Relaxed crystal structures

CsSc4SbS4 (P-6m2), relaxed in r2SCAN:
{"group": "P-6m2", "cell": {"a": 3.827, "c": 17.573}, "sites": [["Sb", "1a", 0, 0, 0], ["Sc", "2h", "1/3", "2/3", 0.1058], ["S", "2i", "2/3", "1/3", 0.1886], ["Sc", "2g", 0, 0, 0.2749], ["S", "2h", "1/3", "2/3", 0.3522], ["Cs", "1f", "2/3", "1/3", 0.5]]}

KSc4SbS4 (P63/mmc), relaxed in r2SCAN:
{"group": "P6_3/mmc", "cell": {"a": 3.807, "c": 33.771}, "sites": [["K", "2a", 0, 0, 0], ["S", "4f", "1/3", "2/3", 0.0658], ["Sc", "4f", "2/3", "1/3", 0.1066], ["S", "4e", 0, 0, 0.1514], ["Sc", "4f", "1/3", "2/3", 0.1947], ["Sb", "2d", "2/3", "1/3", 0.25]]}
